Relaxed structures from a DFT study of interstitial H near the interface of SiO2 on Si0.75Ge0.25(001) strained to Si

They can include metastable forms and reference structures, such as a clean host or a free molecule. Learned potentials proposed many of the starting structures, and made any amorphous part.

A periodic cell (Ge20H7O69Si113, net moment 1 μB), relaxed in HSE06:
209
Lattice="10.8886 0 0 0 10.8886 0 0.5327 0.1803 30.2467" pbc="T T T"
O 2.826 8.192 0.189
O 8.327 2.714 0.285
Si 4.416 4.117 0.648
Si 1.67 7.097 0.624
Si 1.29 1.276 0.723
Si 3.942 9.316 0.66
Si 7.254 1.567 0.79
Si 7.466 7.382 0.792
Si 9.157 9.11 0.77
Si 9.444 3.78 0.865
Si 2.83 5.416 1.866
Si 2.821 0.031 1.992
Si 8.325 5.525 1.994
Si 0.103 8.199 1.985
Si 5.59 8.203 1.965
Si 5.682 2.767 2.07
Si 8.298 10.851 2.115
Si 0.055 2.603 2.19
Si 4.212 1.402 3.336
Si 1.51 4.068 3.326
Si 4.212 6.777 3.276
Si 6.999 4.15 3.412
Si 9.704 6.807 3.392
Si 1.472 9.548 3.362
Si 6.859 9.551 3.422
Si 9.618 1.279 3.533
Si 2.879 2.76 4.719
Si 2.875 8.17 4.665
Si 8.301 8.188 4.719
Si 8.314 2.757 4.787
Ge 0.147 5.408 4.766
Ge 5.536 5.446 4.757
Ge 5.508 10.911 4.796
Ge 0.126 10.819 4.853
Ge 1.539 6.832 6.136
Si 4.155 9.5 6.146
Ge 1.521 1.397 6.158
Ge 6.931 1.411 6.181
Si 4.191 4.078 6.164
Si 9.664 4.059 6.183
Ge 6.947 6.841 6.153
Si 9.609 9.476 6.199
Si 2.87 5.445 7.545
Si 8.306 5.428 7.522
Si 5.543 8.195 7.53
Si 11.003 8.152 7.532
Si 2.846 10.872 7.534
Si 8.291 10.886 7.549
Si 11.013 2.726 7.56
Si 5.547 2.758 7.552
Si 4.184 1.381 8.869
Si 9.634 1.371 8.914
Si 1.512 4.069 8.892
Si 6.949 4.083 8.896
Si 4.202 6.832 8.908
Si 9.65 6.791 8.879
Si 1.476 9.513 8.884
Si 6.914 9.536 8.893
Si 8.292 8.162 10.212
Si 2.879 2.738 10.263
Si 8.295 2.746 10.287
Ge 5.571 5.438 10.284
Ge 11.001 5.405 10.267
Si 2.846 8.201 10.269
Ge 5.523 10.911 10.267
Ge 10.991 10.859 10.288
Si 9.59 9.473 11.635
Ge 1.529 1.371 11.671
Ge 6.887 1.417 11.702
Si 4.214 4.066 11.683
Si 9.649 4.064 11.694
Ge 1.509 6.794 11.67
Ge 6.972 6.833 11.688
Si 4.157 9.569 11.674
Si 11.03 2.719 13.032
Si 10.928 8.11 12.998
Si 5.546 8.238 12.982
Si 8.221 10.819 12.978
Si 2.909 5.429 13.056
Si 8.328 5.43 13.083
Si 2.852 10.904 13.125
Si 5.525 2.783 13.153
Si 9.604 1.29 14.236
Si 1.411 9.437 14.306
Si 1.545 4.055 14.387
Si 4.259 6.887 14.354
Si 6.867 9.527 14.412
Si 4.171 1.42 14.55
Si 6.966 4.135 14.485
Si 9.635 6.804 14.479
Si 10.884 10.754 15.576
Si 8.362 2.649 15.674
Si 2.796 8.156 15.681
Ge 11.082 5.413 15.785
Ge 5.761 5.744 15.822
Si 8.25 8.213 15.782
Si 3.004 2.973 15.928
Ge 5.567 10.915 15.889
O 1.047 0.87 16.326
Si 10.061 3.623 16.944
Si 7.288 1.165 17.13
Si 4.192 4.602 17.055
Si 1.803 6.572 17.098
Si 3.947 9.604 17.076
Si 9.395 9.752 17.064
Si 0.788 2.018 17.438
O 2.295 2.631 17.423
Ge 6.929 7.175 17.486
O 3.016 5.607 17.622
O 8.357 10.907 17.619
H 3.019 10.527 17.782
O 5.014 3.98 18.313
H 9.622 4.008 18.296
O 6.796 2.022 18.427
O 1.086 7.214 18.408
O 9.978 8.959 18.375
Si 5.33 8.563 18.594
O 11.172 1.274 18.78
Si 6.308 3.417 19.084
O 7.537 4.48 19.13
Si 10.62 7.68 19.141
O 9.581 6.426 19.182
Si 8.003 6.028 19.37
O 5.916 9.868 19.421
O 4.769 7.533 19.751
Si 10.898 1.278 20.366
O 5.821 3.14 20.582
O 11.036 8.168 20.624
O 9.313 1.222 20.744
O 0.653 2.634 20.925
Si 5.612 10.442 20.908
O 4.628 0.826 20.965
O 7.741 6.322 20.957
O 0.674 10.806 20.955
O 3.241 3.002 21.244
Si 4.698 2.371 21.442
Si 4.564 7.695 21.353
O 7.013 10.922 21.527
Si 10.907 9.463 21.579
O 1.577 4.99 21.664
O 3.05 7.269 21.707
O 4.875 9.245 21.723
Si 8.565 0.264 21.828
Si 1.771 3.372 21.813
O 9.322 9.725 21.81
O 5.553 6.754 22.209
Si 7.027 6.13 22.403
Si 2.331 6.102 22.562
O 6.948 4.574 22.856
O 5.207 2.531 22.971
O 0.744 9.191 22.984
O 8.7 0.918 23.288
O 1.527 2.839 23.312
O 3.473 5.285 23.363
H 6.493 9.131 23.547
O 7.774 6.935 23.592
O 1.348 6.746 23.659
Si 6.187 3.507 23.815
H 1.961 3.259 24.059
Si 0.668 8.113 24.177
O 10.038 7.785 24.538
O 7.207 2.579 24.65
Si 8.086 1.226 24.739
O 5.317 4.341 24.894
Si 3.919 5.134 24.896
Si 8.601 7.234 24.949
O 7.184 10.853 25.236
O 1.397 8.701 25.471
O 2.734 4.244 25.561
O 4.08 6.581 25.576
O 9.337 1.488 25.725
O 8.748 5.84 25.773
O 7.939 8.379 25.895
O 5.429 8.853 26.017
Si 6.881 9.572 26.19
H 2.872 10.631 26.165
O 0.769 2.707 26.415
Si 4.538 7.666 26.685
Si 2.152 9.46 26.677
Si 10.16 2.255 26.874
Si 2.043 3.588 26.865
O 9.365 3.628 27.23
Si 8.984 5.208 27.242
O 3.222 8.385 27.295
O 3.14 2.645 27.575
O 5.325 4.155 27.671
O 6.933 10.176 27.7
O 5.388 6.836 27.795
O 1.072 9.956 27.778
O 1.634 4.787 27.853
O 5.375 1.451 28.002
O 10.196 6.039 27.95
O 10.335 1.187 28.086
O 7.615 5.392 28.072
Si 4.585 2.834 28.265
Si 6.034 5.456 28.351
Si 6.159 0.24 28.754
Si 0.586 5.54 28.817
Si 11.018 10.78 28.799
O 9.923 9.765 29.441
O 1.39 6.736 29.543
H 7.72 7.325 29.605
O 5.107 10.212 29.576
O 7.22 0.949 29.733
O 4.419 3.143 29.846
O 10.912 4.475 29.882
H 2.386 2.412 30.016
O 5.784 5.368 29.956
O 0.971 0.375 30.084

A periodic cell (Ge20H7O69Si113, charge -1), relaxed in HSE06:
209
Lattice="10.8886 0 0 0 10.8886 0 0.5327 0.1803 30.2467" pbc="T T T"
O 2.805 8.207 0.169
O 8.308 2.732 0.277
Si 4.4 4.154 0.646
Si 1.641 7.117 0.598
Si 3.925 9.332 0.634
Si 1.274 1.297 0.71
Si 7.231 1.587 0.776
Si 7.459 7.403 0.779
Si 9.148 9.139 0.75
Si 9.423 3.801 0.852
Si 2.804 5.44 1.856
Si 5.575 8.22 1.946
Si 2.808 0.046 1.975
Si 8.312 5.545 1.989
Si 0.089 8.222 1.973
Si 5.67 2.795 2.063
Si 8.28 10.872 2.102
Si 10.924 2.62 2.178
Si 4.202 1.418 3.323
Si 1.496 4.082 3.317
Si 4.198 6.794 3.265
Si 6.992 4.165 3.41
Si 9.697 6.825 3.383
Si 1.466 9.563 3.353
Si 6.848 9.564 3.41
Si 9.604 1.295 3.524
Si 2.869 2.773 4.71
Si 2.869 8.186 4.662
Si 8.292 8.202 4.712
Ge 5.501 0.037 4.787
Si 8.307 2.771 4.786
Ge 0.138 5.422 4.761
Ge 5.524 5.461 4.75
Ge 0.116 10.833 4.843
Ge 1.536 6.842 6.135
Ge 6.942 6.852 6.148
Si 4.154 9.512 6.145
Ge 1.516 1.406 6.152
Ge 6.927 1.419 6.178
Si 4.185 4.086 6.16
Si 9.661 4.07 6.183
Si 9.605 9.487 6.195
Si 8.302 5.438 7.521
Si 2.868 5.453 7.546
Si 5.543 8.205 7.531
Si 11 8.162 7.532
Si 2.842 10.883 7.532
Si 8.29 10.894 7.548
Si 11.013 2.736 7.56
Si 5.544 2.766 7.551
Si 4.183 1.388 8.871
Si 9.638 1.377 8.916
Si 1.514 4.073 8.898
Si 6.95 4.09 8.898
Si 4.205 6.838 8.909
Si 9.649 6.797 8.881
Si 1.478 9.52 8.885
Si 6.919 9.54 8.898
Si 8.298 8.166 10.224
Si 2.886 2.745 10.273
Si 8.3 2.752 10.288
Ge 5.574 5.444 10.29
Ge 11.002 5.409 10.272
Si 2.85 8.205 10.272
Ge 5.521 10.912 10.269
Ge 10.996 10.865 10.294
Si 9.605 9.472 11.648
Ge 1.542 1.369 11.68
Ge 6.889 1.421 11.696
Si 4.221 4.074 11.698
Si 9.655 4.065 11.703
Ge 1.518 6.795 11.674
Ge 6.976 6.835 11.701
Si 4.165 9.564 11.685
Si 11.043 2.719 13.039
Si 10.951 8.108 13.016
Si 5.547 8.23 13.006
Si 8.216 10.817 12.97
Si 2.916 5.441 13.072
Si 8.334 5.431 13.095
Si 2.865 10.898 13.139
Si 5.54 2.783 13.16
Si 9.608 1.279 14.218
Si 1.45 9.416 14.337
Si 1.561 4.057 14.399
Si 4.265 6.884 14.398
Si 6.881 9.523 14.421
Si 6.976 4.134 14.501
Si 9.647 6.803 14.49
Si 4.196 1.411 14.557
Si 10.9 10.751 15.557
Si 8.391 2.644 15.666
Ge 11.096 5.416 15.8
Si 2.844 8.177 15.761
Si 8.268 8.216 15.791
Si 3.039 2.973 15.929
Ge 5.776 5.736 15.857
Ge 5.589 10.907 15.906
O 1.066 0.933 16.206
Si 10.078 3.618 16.957
Si 7.316 1.167 17.124
Si 4.21 4.589 17.104
Si 1.809 6.572 17.136
Si 9.424 9.756 17.072
Si 4.012 9.628 17.178
Si 0.817 2.002 17.4
O 2.323 2.613 17.41
Ge 6.923 7.199 17.489
O 3.002 5.574 17.63
O 8.386 10.913 17.61
H 3.044 10.584 17.778
H 9.604 3.99 18.3
O 6.807 2.053 18.374
O 5 3.965 18.372
O 1.069 7.175 18.449
O 9.998 8.935 18.361
O 0.335 1.153 18.678
Si 5.363 8.539 18.727
Si 6.309 3.39 19.129
O 7.514 4.487 19.159
O 9.546 6.399 19.169
Si 10.589 7.648 19.16
Si 7.961 6.039 19.379
O 4.72 7.336 19.643
O 6.055 9.636 19.683
Si 11.029 1.202 20.285
O 5.877 3.047 20.615
O 9.49 1.349 20.722
O 10.926 8.114 20.661
O 0.927 2.502 20.759
O 7.677 6.391 20.947
O 0.722 10.698 20.867
O 7.095 0.425 21.114
Si 4.36 7.623 21.221
Si 5.701 10.27 21.236
O 4.671 0.702 21.251
O 3.397 3.005 21.345
O 4.332 9.187 21.438
Si 4.814 2.259 21.545
O 2.902 6.984 21.505
Si 10.839 9.457 21.56
Si 8.554 0.42 21.683
O 9.282 9.844 21.739
Si 1.881 3.193 21.838
O 1.482 4.772 21.847
O 5.444 6.839 22.162
Si 6.918 6.242 22.379
H 6.295 9.665 22.467
Si 2.275 5.972 22.566
O 6.909 4.688 22.866
O 0.652 9.178 22.982
O 5.311 2.543 23.066
O 8.644 1 23.203
O 1.584 2.495 23.268
O 3.482 5.272 23.384
O 1.35 6.729 23.648
O 7.651 7.056 23.584
Si 6.239 3.588 23.852
H 1.926 2.915 24.058
Si 0.628 8.077 24.147
O 10.008 7.7 24.507
Si 8.09 1.285 24.669
O 7.305 2.704 24.691
O 5.35 4.398 24.944
Si 3.931 5.149 24.908
Si 8.531 7.277 24.915
O 7.159 10.925 25.181
O 1.332 8.664 25.467
O 2.76 4.248 25.587
O 4.056 6.608 25.579
O 9.36 1.47 25.67
O 8.624 5.884 25.764
O 7.952 8.468 25.864
O 5.434 8.887 25.967
Si 6.87 9.644 26.13
H 2.791 10.646 26.058
O 0.755 2.735 26.386
Si 4.536 7.714 26.649
Si 2.113 9.473 26.617
Si 10.141 2.27 26.819
Si 2.023 3.612 26.861
O 9.335 3.644 27.167
Si 8.926 5.219 27.203
O 3.224 8.451 27.256
O 3.085 2.662 27.621
O 5.254 4.201 27.683
O 1.059 9.984 27.746
O 6.904 10.236 27.654
O 1.595 4.816 27.839
O 5.386 6.888 27.777
O 10.146 6.047 27.916
O 5.343 1.493 28.006
O 10.318 1.219 28.056
O 7.579 5.373 28.082
Si 4.543 2.867 28.275
Si 5.997 5.495 28.339
Si 6.136 0.273 28.727
Si 0.538 5.567 28.788
Si 11.007 10.813 28.762
O 9.918 9.8 29.425
O 1.341 6.764 29.526
H 7.72 7.332 29.594
O 5.096 10.229 29.554
O 7.197 0.969 29.722
O 4.408 3.164 29.864
O 10.877 4.506 29.867
O 5.743 5.417 29.949
O 0.967 0.411 30.046
H 2.378 2.453 30.031

A periodic cell (Ge40H13O138Si226, charge +1), relaxed in HSE06:
417
Lattice="10.8886 10.8886 0 -10.8886 10.8886 0 0.5327 0.1803 30.2467" pbc="T T T"
O -8.068 8.199 0.163
O 2.828 8.198 0.17
O -2.547 2.712 0.269
O -2.563 13.603 0.274
Si 1.671 7.105 0.613
Si -6.948 9.319 0.639
Si 3.947 9.32 0.648
Si 4.414 15.015 0.642
Si 1.665 17.992 0.605
Si -9.593 12.152 0.717
Si 1.29 12.17 0.725
Si -6.473 15.016 0.653
Si -1.428 3.779 0.846
Si -3.423 7.375 0.781
Si -1.735 9.11 0.76
Si -3.636 12.455 0.776
Si 7.263 12.46 0.778
Si -3.424 18.269 0.789
Si -1.734 20.002 0.761
Si -1.449 14.675 0.85
Si 2.833 5.429 1.865
Si -5.298 8.205 1.948
Si 2.828 16.314 1.856
Si -2.554 5.521 1.982
Si 0.102 8.207 1.977
Si 5.591 8.207 1.96
Si -8.06 10.915 1.988
Si 2.83 10.925 1.984
Si -2.567 16.412 1.993
Si 0.1 19.092 1.976
Si -2.589 10.852 2.104
Si 8.305 10.855 2.108
Si -5.211 13.648 2.062
Si 5.687 13.659 2.057
Si 0.072 2.609 2.177
Si 0.062 13.51 2.18
Si 1.52 4.071 3.32
Si -6.677 6.784 3.263
Si 4.213 6.787 3.274
Si -6.676 12.289 3.331
Si 4.218 12.297 3.326
Si 1.517 14.965 3.319
Si -3.883 4.149 3.399
Si -1.18 6.808 3.381
Si -9.413 9.546 3.353
Si -4.027 9.551 3.409
Si 1.478 9.552 3.351
Si 6.865 9.556 3.414
Si -3.894 15.035 3.403
Si -1.183 17.697 3.383
Si -1.266 12.178 3.516
Si 9.628 12.177 3.519
Si -8.012 8.17 4.664
Si -2.585 8.188 4.713
Si 2.875 8.175 4.667
Si -8.007 13.647 4.72
Si 2.882 13.65 4.716
Ge -5.349 16.34 4.749
Ge 5.543 16.341 4.741
Si -2.585 19.078 4.717
Si -2.571 2.758 4.781
Ge 0.153 5.411 4.756
Ge 0.129 10.827 4.837
Ge -5.373 10.912 4.787
Ge 5.516 10.918 4.787
Si -2.576 13.645 4.782
Ge 0.152 16.301 4.759
Ge 0.131 21.712 4.84
Ge -3.94 6.84 6.147
Ge 1.541 6.83 6.134
Si -6.726 9.503 6.137
Si 4.163 9.508 6.137
Ge -3.94 17.729 6.15
Ge 1.542 17.718 6.135
Si -1.216 4.062 6.172
Si -1.271 9.482 6.185
Ge -9.366 12.282 6.156
Ge -3.955 12.296 6.177
Ge 1.523 12.284 6.152
Ge 6.936 12.3 6.177
Si -1.219 14.95 6.171
Si -6.691 14.97 6.156
Si 4.201 14.972 6.15
Si -1.271 20.37 6.189
Si -2.576 5.427 7.517
Si 2.876 5.443 7.544
Si -5.343 8.198 7.527
Si 0.116 8.155 7.528
Si 5.545 8.2 7.527
Si -8.035 10.87 7.531
Si -2.59 10.882 7.545
Si 2.852 10.872 7.531
Si 8.3 10.885 7.545
Si -5.337 13.648 7.548
Si 5.552 13.652 7.546
Si -2.576 16.315 7.518
Si 2.879 16.332 7.542
Si 0.119 19.044 7.529
Si 0.127 2.729 7.557
Si 0.127 13.617 7.556
Si 1.519 4.067 8.89
Si -1.237 6.794 8.874
Si 4.205 6.835 8.905
Si -3.966 9.532 8.89
Si 1.484 9.51 8.878
Si 6.922 9.534 8.889
Si -6.701 12.272 8.865
Si -1.251 12.261 8.909
Si 4.188 12.274 8.862
Si 9.638 12.263 8.911
Si -3.931 14.968 8.891
Si 1.521 14.955 8.887
Si 6.958 14.971 8.892
Si -1.235 17.682 8.874
Si 4.207 17.723 8.905
Si 1.486 20.398 8.88
Si -2.593 8.158 10.218
Si -2.591 19.048 10.215
Ge 0.119 5.408 10.264
Si 2.848 8.198 10.274
Ge -5.359 10.912 10.263
Ge 0.11 10.859 10.281
Ge 5.53 10.916 10.261
Si -8.005 13.623 10.267
Si -2.59 13.631 10.291
Si 2.884 13.624 10.266
Si 8.299 13.634 10.292
Ge -5.309 16.328 10.277
Ge 0.123 16.296 10.263
Ge 5.581 16.331 10.279
Si 2.85 19.087 10.275
Ge 0.113 21.75 10.281
Si -1.289 9.473 11.632
Si 9.603 9.474 11.629
Si -1.231 4.066 11.693
Ge -3.913 6.829 11.694
Ge 1.512 6.792 11.676
Si -6.723 9.57 11.672
Si 4.163 9.572 11.667
Ge -9.353 12.254 11.672
Ge -3.997 12.302 11.705
Ge 1.534 12.253 11.668
Ge 6.891 12.306 11.704
Si -6.665 14.956 11.677
Si -1.229 14.952 11.688
Si 4.224 14.958 11.677
Ge -3.912 17.716 11.688
Ge 1.516 17.678 11.676
Si 0.149 2.716 13.033
Si 0.044 8.11 13.006
Si -5.342 8.235 12.991
Si 5.548 8.236 12.98
Si -2.659 10.815 12.981
Si 8.234 10.819 12.975
Si 0.148 13.602 13.031
Si 0.05 19.002 13.002
Si -2.554 5.426 13.088
Si 2.915 5.421 13.059
Si -8.029 10.9 13.129
Si 2.858 10.9 13.125
Si -2.552 16.314 13.08
Si 2.918 16.311 13.063
Si -5.361 13.671 13.156
Si 5.529 13.676 13.156
Si -1.275 12.173 14.236
Si 9.616 12.174 14.237
Si 1.42 9.438 14.31
Si 1.425 20.322 14.315
Si 1.556 4.045 14.395
Si 4.258 6.889 14.353
Si -4.013 9.522 14.416
Si 6.877 9.525 14.402
Si 1.556 14.93 14.389
Si 4.26 17.773 14.365
Si -1.25 6.802 14.486
Si 4.17 12.312 14.546
Si -3.908 15.014 14.481
Si 6.974 15.02 14.49
Si -1.243 17.686 14.474
Si -6.713 12.306 14.554
Si 0.006 10.755 15.584
Si 10.901 10.757 15.583
Si 2.8 8.155 15.693
Si -2.512 13.531 15.678
Si 8.377 13.533 15.676
Si 2.805 19.044 15.704
Ge 0.202 5.406 15.789
Ge -5.124 5.739 15.835
Ge 5.761 5.733 15.814
Si -2.634 8.211 15.799
Si 8.271 8.221 15.777
Ge 0.205 16.294 15.782
Si 3.013 2.966 15.943
Ge -5.311 10.912 15.894
Ge 5.583 10.921 15.875
Si 3.009 13.855 15.942
O 1.065 0.886 16.316
O 1.057 11.774 16.317
Si -0.82 3.62 16.957
Si -0.82 14.514 16.953
Si 4.2 4.603 17.07
Si 1.806 6.567 17.105
Si -6.926 9.609 17.094
Si 3.958 9.624 17.066
Si -1.485 9.752 17.077
Si 9.408 9.756 17.075
Si -3.59 12.052 17.13
Si 7.299 12.053 17.124
Si 4.196 15.489 17.075
Si 1.802 17.453 17.105
Si 0.802 2.018 17.442
O 2.309 2.631 17.446
Si 0.797 12.906 17.445
O 2.304 13.516 17.443
Ge -3.959 7.169 17.5
Ge 6.933 7.176 17.461
O 3.025 5.609 17.64
O -2.522 10.909 17.634
O 8.36 10.903 17.629
O 3.015 16.49 17.638
H -7.855 10.536 17.796
H 3.043 10.539 17.799
H -1.269 4.001 18.308
O -5.868 14.89 18.347
H -1.272 14.91 18.3
O 5.008 14.869 18.343
O 1.091 7.203 18.424
O -0.904 8.957 18.394
O -4.078 12.925 18.426
O 6.796 12.906 18.42
O 1.066 18.078 18.416
O -0.914 19.847 18.395
Si -5.552 8.56 18.616
Si 5.347 8.575 18.564
O 0.315 1.248 18.782
O 0.301 12.135 18.778
Si -0.271 7.668 19.146
Si -4.572 14.304 19.096
Si 6.304 14.288 19.097
O -3.36 4.468 19.17
O -1.308 6.414 19.192
O -3.353 15.383 19.19
Si -0.266 18.575 19.163
O -1.329 17.337 19.261
Si -2.889 6.02 19.384
Si -2.907 16.942 19.358
O 5.931 9.833 19.464
O -4.955 9.85 19.463
O 4.744 7.53 19.728
O -6.132 7.539 19.771
Si 0.042 1.257 20.363
Si 0.018 12.137 20.36
O 0.149 8.141 20.639
O -5.051 14.004 20.599
O 5.819 13.957 20.587
O 0.178 19.063 20.638
O -1.57 12.071 20.73
O 9.348 12.087 20.744
O 0.681 2.624 20.919
O 0.65 13.493 20.931
O -3.139 6.329 20.972
Si -5.256 10.406 20.953
Si 5.674 10.403 20.955
O -10.166 10.806 20.983
O 0.685 10.778 20.96
O -6.25 11.68 21.005
O -3.261 17.284 20.953
O 4.654 11.637 21.061
Si 4.505 7.713 21.291
O 3.241 13.81 21.261
O -7.614 13.895 21.267
Si -6.324 7.677 21.376
Si -6.168 13.225 21.452
Si 4.708 13.21 21.474
Si 0.027 9.44 21.59
O -3.864 10.902 21.58
O 7.07 10.871 21.568
O 1.604 15.843 21.638
Si 0.074 20.347 21.609
O 3.023 7.265 21.713
O 3.046 18.148 21.729
Si 1.794 3.314 21.837
O 1.602 4.946 21.77
O 5.005 9.149 21.792
O -5.974 9.211 21.783
Si -2.306 11.138 21.841
Si 1.776 14.225 21.814
O -1.549 9.709 21.853
O 9.383 9.726 21.868
Si 8.619 11.149 21.854
O 5.415 6.564 22.197
O -5.349 6.707 22.212
Si -3.86 6.125 22.412
Si -3.831 16.972 22.412
Si 2.299 6.117 22.603
Si 2.335 16.957 22.554
H 4.718 5.999 22.743
O -3.913 4.568 22.869
O -3.929 15.436 22.869
O 0.778 9.153 22.985
O -5.673 13.409 22.989
O 5.221 13.413 22.995
O 0.806 20.054 23.008
O 1.566 2.739 23.32
O -2.152 11.837 23.281
O 8.738 11.85 23.291
O 1.513 13.719 23.32
O 3.603 5.424 23.372
O 3.474 16.139 23.355
O -3.145 6.966 23.6
O 1.331 17.577 23.65
O -3.264 17.867 23.61
O 1.376 6.738 23.738
Si -4.682 14.35 23.843
Si 6.201 14.398 23.829
H 1.959 3.154 24.09
H 1.957 14.139 24.062
Si 0.661 8.122 24.213
Si 0.643 18.94 24.164
O -0.911 18.62 24.383
O -0.858 7.778 24.527
Si -2.781 12.08 24.737
Si 8.091 12.116 24.738
O -3.665 13.442 24.677
O 7.215 13.469 24.669
O -5.556 15.229 24.888
O 5.328 15.239 24.898
Si 3.918 16.01 24.891
Si -2.32 18.131 24.93
Si 3.942 5.133 24.965
Si -2.301 7.235 24.951
O -3.699 10.806 25.16
O 7.18 10.829 25.163
O 2.709 4.245 25.499
O 1.384 8.714 25.503
O 1.271 19.47 25.533
O 4.095 6.569 25.638
O 2.737 15.114 25.555
O 4.058 17.466 25.554
O -1.552 12.331 25.746
O -2.176 16.732 25.737
O -2.14 5.836 25.759
O 9.321 12.349 25.755
O -2.945 8.378 25.907
O 7.963 8.404 25.879
O -5.458 8.838 25.965
O 5.451 8.838 25.979
H -8.124 10.567 26.013
H 2.868 10.654 26.143
Si -4.018 9.566 26.168
Si 6.888 9.588 26.169
O 0.756 2.712 26.382
O 0.762 13.59 26.406
Si -8.79 9.421 26.644
Si -6.358 7.667 26.654
Si 4.561 7.695 26.719
Si 2.158 9.494 26.69
Si 2.018 3.601 26.838
Si -0.734 2.253 26.88
Si -0.731 13.137 26.875
Si 2.039 14.467 26.861
O -1.524 3.632 27.223
Si -1.915 5.209 27.237
O -1.541 14.515 27.183
Si -1.909 16.096 27.211
O -7.67 8.401 27.256
O 3.243 8.426 27.297
O -7.749 13.572 27.532
O 3.129 13.521 27.573
O -3.987 10.214 27.656
O 6.93 10.206 27.665
O -5.587 15.091 27.658
O 5.301 15.051 27.66
O 1.617 4.822 27.793
O -5.509 6.842 27.768
O 5.414 6.877 27.828
O 1.09 9.994 27.792
O 1.633 15.672 27.842
O 1.079 20.858 27.773
O -0.709 6.049 27.947
O -0.685 16.928 27.891
O 5.372 12.35 27.998
O -5.525 12.378 27.995
O -3.272 16.285 28.049
O -0.529 1.203 28.097
O -3.291 5.389 28.05
O -0.553 12.094 28.105
Si 4.573 13.728 28.263
Si -6.316 13.759 28.256
Si 6.017 16.35 28.336
Si -4.844 16.365 28.364
Si 6.16 11.141 28.745
Si -4.746 11.153 28.736
Si 0.581 5.552 28.8
Si 0.124 10.794 28.816
Si 11.021 10.778 28.804
Si 0.58 16.436 28.792
O -0.969 9.761 29.426
O 9.916 9.763 29.425
O 1.4 6.737 29.523
O 1.382 17.632 29.52
H -3.168 7.316 29.594
O -5.794 10.228 29.551
O 5.119 10.205 29.555
H -3.169 18.211 29.602
O -3.672 11.849 29.709
O 7.231 11.843 29.716
O 4.409 14.04 29.842
O -6.5 14.073 29.829
O -0.011 15.381 29.848
O 0.038 4.467 29.852
O 5.773 16.267 29.939
H 2.384 2.372 29.979
H 2.376 13.282 29.989
O -5.081 16.255 29.962
O -9.925 11.241 30.101
O 0.946 11.263 30.115
